Relaxed structures from a DFT study of the aqueous cleavage of the Ge-H bond of GeH3-H by F⁻; 3 further explicit waters

They can include metastable forms and fragments. Learned potentials proposed many of the starting structures.

The reactants' complex (1 F, 1 Ge, 10 H and 3 O atoms, charge -1, singlet), relaxed in B3LYP-D4 in a continuum of water:
15
pbc="F F F"
Ge 1.039 0.017 1.814
H 1.39 1.288 1.021
F -1.047 -0.019 -1.813
O -2.023 -1.717 -0.113
O 1.454 -0.632 -2.117
O -1.094 2.313 -0.682
H 1.792 0.027 3.156
H -0.476 -0.022 2.077
H 1.452 -1.224 1.004
H -1.645 -1.06 -0.763
H -1.631 -1.468 0.737
H 0.491 -0.399 -1.993
H 1.782 -0.786 -1.219
H -1.07 1.413 -1.115
H -0.415 2.267 0.006

The products' complex (1 F, 1 Ge, 10 H and 3 O atoms, charge -1, singlet), relaxed in B3LYP-D4 in a continuum of water:
15
pbc="F F F"
Ge -0.328 -1.1 0.824
H 1.56 2.123 2.286
F 0.474 -0.554 -1.372
O -0.845 -1.538 2.58
O -1.616 -0.345 -2.875
O 1.741 1.666 -0.95
H -0.936 0.298 0.655
H -0.986 -2.222 0.009
H 1.181 -1.188 1.053
H 0.866 1.861 2.116
H -1.81 -1.521 2.673
H -1.385 0.279 -3.578
H -0.794 -0.409 -2.309
H 1.628 1.839 -0.004
H 1.251 0.81 -1.108
